Relaxed crystal structures

Pt2HgSb (Pbcm), relaxed in r2SCAN:
{"group": "Pbcm", "cell": {"a": 8.381, "b": 7.11, "c": 5.526}, "sites": [["Pt", "4c", 0.1109, 0.25, 0], ["Pt", "4c", 0.6469, 0.25, 0], ["Hg", "4d", 0.3847, 0.1015, 0.25], ["Sb", "4d", 0.1278, 0.5768, 0.25]]}

PtHg4 (Im-3m), relaxed in r2SCAN:
{"group": "Im-3m", "cell": {"a": 6.279}, "sites": [["Pt", "2a", 0, 0, 0], ["Hg", "8c", 0.25, 0.25, 0.25]]}

PtHg (P4/mmm), relaxed in PBEsol:
{"group": "P4/mmm", "cell": {"a": 2.976, "c": 3.874}, "sites": [["Pt", "1a", 0, 0, 0], ["Hg", "1d", 0.5, 0.5, 0.5]]}

Pt2HgCd (I4/mmm), relaxed in r2SCAN:
{"group": "I4/mmm", "cell": {"a": 4.216, "c": 7.783}, "sites": [["Hg", "2a", 0, 0, 0], ["Cd", "2b", 0, 0, 0.5], ["Pt", "4d", 0, 0.5, 0.25]]}

Pt4HgZn3 (P4/mmm), relaxed in r2SCAN:
{"group": "P4/mmm", "cell": {"a": 2.892, "c": 14.358}, "sites": [["Hg", "1a", 0, 0, 0], ["Zn", "1b", 0, 0, 0.5], ["Zn", "2g", 0, 0, 0.2619], ["Pt", "2h", 0.5, 0.5, 0.1469], ["Pt", "2h", 0.5, 0.5, 0.3812]]}

Mg2PtHg (Fm-3m), relaxed in r2SCAN:
{"group": "Fm-3m", "cell": {"a": 6.54}, "sites": [["Pt", "4a", 0, 0, 0], ["Hg", "4b", 0.5, 0.5, 0.5], ["Mg", "8c", 0.25, 0.25, 0.25]]}

PdPtHg2 (I4/mmm), relaxed in r2SCAN:
{"group": "I4/mmm", "cell": {"a": 4.297, "c": 7.609}, "sites": [["Pt", "2a", 0, 0, 0], ["Pd", "2b", 0, 0, 0.5], ["Hg", "4d", 0, 0.5, 0.25]]}

Pt5HgZn4 (P4/m), relaxed in r2SCAN:
{"group": "P4/m", "cell": {"a": 6.45, "c": 3.587}, "sites": [["Hg", "1a", 0, 0, 0], ["Zn", "4j", 0.4021, 0.2024, 0], ["Pt", "1d", 0.5, 0.5, 0.5], ["Pt", "4k", 0.1076, 0.3127, 0.5]]}

Pt5HgZn4 (P4/mmm), relaxed in r2SCAN:
{"group": "P4/mmm", "cell": {"a": 2.89, "c": 17.785}, "sites": [["Hg", "1a", 0, 0, 0], ["Zn", "2g", 0, 0, 0.2117], ["Zn", "2g", 0, 0, 0.4039], ["Pt", "2h", 0.5, 0.5, 0.1188], ["Pt", "2h", 0.5, 0.5, 0.3081], ["Pt", "1d", 0.5, 0.5, 0.5]]}

PtHg2 (P4/mmm), relaxed in PBEsol:
{"group": "P4/mmm", "cell": {"a": 4.725, "c": 2.927}, "sites": [["Pt", "1a", 0, 0, 0], ["Hg", "2e", 0, 0.5, 0.5]]}

Pd3PtHg4 (I4/mmm), relaxed in r2SCAN:
{"group": "I4/mmm", "cell": {"a": 6.073, "c": 7.609}, "sites": [["Pt", "2a", 0, 0, 0], ["Pd", "2b", 0, 0, 0.5], ["Pd", "4c", 0, 0.5, 0], ["Hg", "8f", 0.25, 0.25, 0.25]]}

Pt4HgZn3 (Pmmm), relaxed in r2SCAN:
{"group": "Pmmm", "cell": {"a": 11.94, "b": 2.88, "c": 3.516}, "sites": [["Hg", "1a", 0, 0, 0], ["Zn", "1b", 0.5, 0, 0], ["Zn", "2i", 0.2619, 0, 0], ["Pt", "2l", 0.148, 0.5, 0.5], ["Pt", "2l", 0.3825, 0.5, 0.5]]}

Pt4HgZn3 (P4/nmm), relaxed in r2SCAN:
{"group": "P4/nmm", "origin": 2, "cell": {"a": 2.871, "c": 29.627}, "sites": [["Hg", "2c", 0.25, 0.25, 0.047], ["Zn", "2c", 0.25, 0.25, 0.1766], ["Zn", "2c", 0.25, 0.25, 0.2932], ["Zn", "2c", 0.25, 0.25, 0.4098], ["Pt", "2c", 0.25, 0.25, 0.88], ["Pt", "2c", 0.25, 0.25, 0.7651], ["Pt", "2c", 0.25, 0.25, 0.6487], ["Pt", "2c", 0.25, 0.25, 0.5336]]}

Pt5HgZn4 (Cmcm), relaxed in r2SCAN:
{"group": "Cmcm", "cell": {"a": 2.896, "b": 35.84, "c": 5.778}, "sites": [["Pt", "4a", 0, 0, 0], ["Pt", "8f", 0, 0.0948, 0.0004], ["Pt", "8f", 0, 0.1879, 0.0007], ["Hg", "4c", 0, 0.255, 0.25], ["Zn", "4c", 0, 0.3579, 0.25], ["Zn", "4c", 0, 0.4526, 0.25], ["Zn", "4c", 0, 0.5474, 0.25], ["Zn", "4c", 0, 0.6425, 0.25]]}

Pt5HgZn4 (P4/mmm), relaxed in r2SCAN:
{"group": "P4/mmm", "cell": {"a": 2.887, "c": 35.606}, "sites": [["Pt", "1c", 0.5, 0.5, 0], ["Pt", "2h", 0.5, 0.5, 0.1169], ["Pt", "2h", 0.5, 0.5, 0.2117], ["Pt", "2h", 0.5, 0.5, 0.3078], ["Pt", "2h", 0.5, 0.5, 0.4039], ["Pt", "1d", 0.5, 0.5, 0.5], ["Hg", "2g", 0, 0, 0.0577], ["Zn", "2g", 0, 0, 0.1635], ["Zn", "2g", 0, 0, 0.2596], ["Zn", "2g", 0, 0, 0.3558], ["Zn", "2g", 0, 0, 0.4519]]}
